Relaxed crystal structures

CsY2Ga2Te2 (P-3m1), relaxed in r2SCAN+rVV10:
{"group": "P-3m1", "cell": {"a": 4.257, "c": 13.542}, "sites": [["Cs", "1a", 0, 0, 0], ["Y", "2c", 0, 0, 0.3431], ["Ga", "2d", "1/3", "2/3", 0.5183], ["Te", "2d", "1/3", "2/3", 0.2102]]}

CsZr2BTe2 (P-3m1), relaxed in r2SCAN+rVV10:
{"group": "P-3m1", "cell": {"a": 3.793, "c": 12.29}, "sites": [["Cs", "1a", 0, 0, 0], ["B", "1b", 0, 0, 0.5], ["Te", "2d", "1/3", "2/3", 0.2386], ["Zr", "2d", "2/3", "1/3", 0.3955]]}

NaZr2BTe2 (P-3m1), relaxed in r2SCAN+rVV10:
{"group": "P-3m1", "cell": {"a": 3.738, "c": 10.998}, "sites": [["Na", "1a", 0, 0, 0], ["B", "1b", 0, 0, 0.5], ["Te", "2d", "1/3", "2/3", 0.2045], ["Zr", "2d", "2/3", "1/3", 0.3828]]}

CsZr6B3Te6 (P-31m), relaxed in r2SCAN+rVV10:
{"group": "P-31m", "cell": {"a": 6.261, "c": 13.056}, "sites": [["Cs", "1a", 0, 0, 0], ["B", "1b", 0, 0, 0.5], ["B", "2d", "1/3", "2/3", 0.5], ["Te", "6k", 0.3366, 0, 0.2419], ["Zr", "6k", 0.6672, 0, 0.3986]]}

BeHfTe (P-3m1), relaxed in r2SCAN:
{"group": "P-3m1", "cell": {"a": 3.788, "c": 10.122}, "sites": [["Hf", "2c", 0, 0, 0.3321], ["Be", "2d", "1/3", "2/3", 0.5042], ["Te", "2d", "1/3", "2/3", 0.1526]]}

BeHfTe (P4/nmm), relaxed in r2SCAN:
{"group": "P4/nmm", "origin": 1, "cell": {"a": 3.521, "c": 10.89}, "sites": [["Be", "2a", 0, 0, 0], ["Hf", "2c", 0, 0.5, 0.2055], ["Te", "2c", 0, 0.5, 0.6586]]}

CsBe8Hf8Te8 (P2/m), relaxed in r2SCAN+rVV10:
{"group": "P2/m", "cell": {"a": 7.347, "b": 7.41, "c": 11.487, "beta": 99.25}, "sites": [["Cs", "1a", 0, 0, 0], ["Te", "4o", 0.3123, 0.2511, 0.2461], ["Te", "4o", 0.8101, 0.2512, 0.2457], ["Hf", "2m", 0.0958, 0, 0.3849], ["Hf", "2m", 0.596, 0, 0.3836], ["Hf", "2n", 0.096, 0.5, 0.3838], ["Hf", "2n", 0.5957, 0.5, 0.384], ["Be", "4o", 0.3637, 0.2496, 0.4561], ["Be", "4o", 0.8642, 0.2502, 0.4558]]}

CsBe11Hf12VTe12 (Cm), relaxed in r2SCAN+rVV10:
{"group": "Cm", "cell": {"a": 22.272, "b": 11.127, "c": 7.392, "beta": 90.23}, "sites": [["Cs", "2a", -0.0013, 0, 0.0005], ["Te", "4b", 0.1207, 0.1662, 0.25], ["Te", "4b", 0.1208, 0.1648, 0.7471], ["Te", "2a", 0.102, 0.5, 0.2471], ["Te", "2a", 0.119, 0.5, 0.7481], ["Te", "4b", 0.8816, 0.1717, 0.2536], ["Te", "4b", 0.8784, 0.168, 0.75], ["Te", "2a", 0.8804, 0.5, 0.2516], ["Te", "2a", 0.8802, 0.5, 0.7517], ["Hf", "2a", 0.1915, 0, 0.0001], ["Hf", "2a", 0.1907, 0, 0.4986], ["Hf", "4b", 0.1884, 0.3299, 0.998], ["Hf", "4b", 0.1886, 0.33, 0.5006], ["Hf", "2a", 0.8072, 0, 0.0102], ["Hf", "2a", 0.8082, 0, 0.4918], ["Hf", "4b", 0.8106, 0.3349, -0.0004], ["Hf", "4b", 0.8105, 0.3349, 0.5021], ["Be", "4b", 0.228, 0.1644, 0.2496], ["Be", "4b", 0.2284, 0.1651, 0.75], ["V", "2a", 0.2161, 0.5, 0.25], ["Be", "2a", 0.2257, 0.5, 0.7491], ["Be", "4b", 0.7734, 0.1717, 0.2503], ["Be", "4b", 0.7721, 0.1672, 0.7508], ["Be", "2a", 0.7735, 0.5, 0.2507], ["Be", "2a", 0.773, 0.5, 0.7502]]}

BeZrTe (Cmcm), relaxed in r2SCAN:
{"group": "Cmcm", "cell": {"a": 3.73, "b": 18.176, "c": 3.747}, "sites": [["Be", "4c", 0, 0.0272, 0.25], ["Zr", "4c", 0, 0.423, 0.25], ["Te", "4c", 0, 0.1589, 0.25]]}

Cs2Be17FeHf18Te18 (C2), relaxed in r2SCAN+rVV10:
{"group": "C2", "cell": {"a": 11.058, "b": 22.81, "c": 11.076, "beta": 89.97}, "sites": [["Cs", "4c", 0.1742, -0.0006, 0.1773], ["Te", "2a", 0, 0.1131, 0], ["Te", "4c", 0.335, 0.1232, -0.0004], ["Te", "4c", -0.0007, 0.124, 0.3337], ["Te", "4c", 0.3346, 0.124, 0.3347], ["Te", "4c", 0.3334, 0.1233, 0.6661], ["Te", "2a", 0, 0.877, 0], ["Te", "4c", 0.3302, 0.8789, -0.0009], ["Te", "4c", -0.0007, 0.8762, 0.3343], ["Te", "4c", 0.3352, 0.8757, 0.3343], ["Te", "4c", 0.3336, 0.8765, 0.6665], ["Fe", "2a", 0, 0.223, 0], ["Be", "4c", 0.3359, 0.2282, 0.0006], ["Be", "4c", 0.0002, 0.2279, 0.3334], ["Be", "4c", 0.3331, 0.2284, 0.333], ["Be", "4c", 0.3333, 0.2279, 0.6665], ["Be", "2a", 0, 0.7722, 0], ["Be", "4c", 0.3289, 0.7729, 0.0007], ["Be", "4c", 0.0002, 0.772, 0.3343], ["Be", "4c", 0.3338, 0.7717, 0.3312], ["Be", "4c", 0.334, 0.7723, 0.6684], ["Hf", "2b", 0, 0.6913, 0.5], ["Hf", "4c", 0.1664, 0.1919, 0.1632], ["Hf", "4c", 0.1666, 0.191, 0.8369], ["Hf", "4c", 0.5004, 0.1923, 0.1671], ["Hf", "4c", 0.1663, 0.1922, 0.5001], ["Hf", "2b", 0, 0.3079, 0.5], ["Hf", "4c", 0.166, 0.8079, 0.1668], ["Hf", "4c", 0.1664, 0.8087, 0.8333], ["Hf", "4c", 0.5002, 0.8067, 0.1582], ["Hf", "4c", 0.1688, 0.8084, 0.4999]]}

Cs2Be17NiHf18Te18 (C2), relaxed in r2SCAN+rVV10:
{"group": "C2", "cell": {"a": 11.048, "b": 22.701, "c": 11.092, "beta": 89.98}, "sites": [["Cs", "4c", 0.1724, -0.0002, 0.1738], ["Te", "2a", 0, 0.1167, 0], ["Te", "4c", 0.3342, 0.1232, -0.0005], ["Te", "4c", -0.0007, 0.1235, 0.3344], ["Te", "4c", 0.3344, 0.1233, 0.3344], ["Te", "4c", 0.3332, 0.1226, 0.6664], ["Te", "2a", 0, 0.8769, 0], ["Te", "4c", 0.3323, 0.8782, -0.0007], ["Te", "4c", -0.0008, 0.8768, 0.3344], ["Te", "4c", 0.3351, 0.8766, 0.3342], ["Te", "4c", 0.3337, 0.8774, 0.6667], ["Ni", "2a", 0, 0.2255, 0], ["Be", "4c", 0.3348, 0.2282, 0.0005], ["Be", "4c", 0.0002, 0.2281, 0.3333], ["Be", "4c", 0.3332, 0.2283, 0.3334], ["Be", "4c", 0.3334, 0.2277, 0.6661], ["Be", "2a", 0, 0.772, 0], ["Be", "4c", 0.331, 0.7726, 0.0006], ["Be", "4c", 0.0002, 0.772, 0.334], ["Be", "4c", 0.3335, 0.7717, 0.3321], ["Be", "4c", 0.3337, 0.7724, 0.6674], ["Hf", "2b", 0, 0.6914, 0.5], ["Hf", "4c", 0.1675, 0.1919, 0.1668], ["Hf", "4c", 0.1677, 0.1909, 0.8332], ["Hf", "4c", 0.5003, 0.1919, 0.1675], ["Hf", "4c", 0.167, 0.192, 0.5], ["Hf", "2b", 0, 0.3084, 0.5], ["Hf", "4c", 0.1666, 0.8078, 0.1673], ["Hf", "4c", 0.1669, 0.8086, 0.8328], ["Hf", "4c", 0.5003, 0.8081, 0.1649], ["Hf", "4c", 0.1679, 0.8086, 0.4999]]}

Cs2Be17NiHf18SnTe17 (C2), relaxed in r2SCAN+rVV10:
{"group": "C2", "cell": {"a": 11.008, "b": 22.957, "c": 11.111, "beta": 90}, "sites": [["Cs", "4c", 0.1738, -0.0018, 0.1782], ["Sn", "2a", 0, 0.1132, 0], ["Te", "4c", 0.3254, 0.1238, -0.0007], ["Te", "4c", -0.0007, 0.1248, 0.3306], ["Te", "4c", 0.3349, 0.1246, 0.3353], ["Te", "4c", 0.3339, 0.124, 0.6655], ["Te", "2a", 0, 0.8752, 0], ["Te", "4c", 0.3318, 0.8766, -0.0004], ["Te", "4c", -0.0008, 0.8753, 0.3341], ["Te", "4c", 0.3351, 0.8755, 0.3344], ["Te", "4c", 0.3337, 0.8762, 0.6669], ["Ni", "2a", 0, 0.2217, 0], ["Be", "4c", 0.3338, 0.2277, 0.0004], ["Be", "4c", 0.0002, 0.2284, 0.334], ["Be", "4c", 0.3329, 0.2285, 0.3332], ["Be", "4c", 0.3332, 0.228, 0.6661], ["Be", "2a", 0, 0.7712, 0], ["Be", "4c", 0.3326, 0.7718, 0.0005], ["Be", "4c", 0.0002, 0.7718, 0.3334], ["Be", "4c", 0.3336, 0.7719, 0.3332], ["Be", "4c", 0.3339, 0.7725, 0.6666], ["Hf", "2b", 0, 0.6919, 0.5], ["Hf", "4c", 0.1672, 0.1932, 0.1683], ["Hf", "4c", 0.1678, 0.1928, 0.8312], ["Hf", "4c", 0.5001, 0.1923, 0.1672], ["Hf", "4c", 0.1663, 0.1927, 0.4998], ["Hf", "2b", 0, 0.3081, 0.5], ["Hf", "4c", 0.167, 0.8068, 0.1672], ["Hf", "4c", 0.1671, 0.8076, 0.8331], ["Hf", "4c", 0.5001, 0.8071, 0.1643], ["Hf", "4c", 0.1682, 0.8081, 0.5]]}
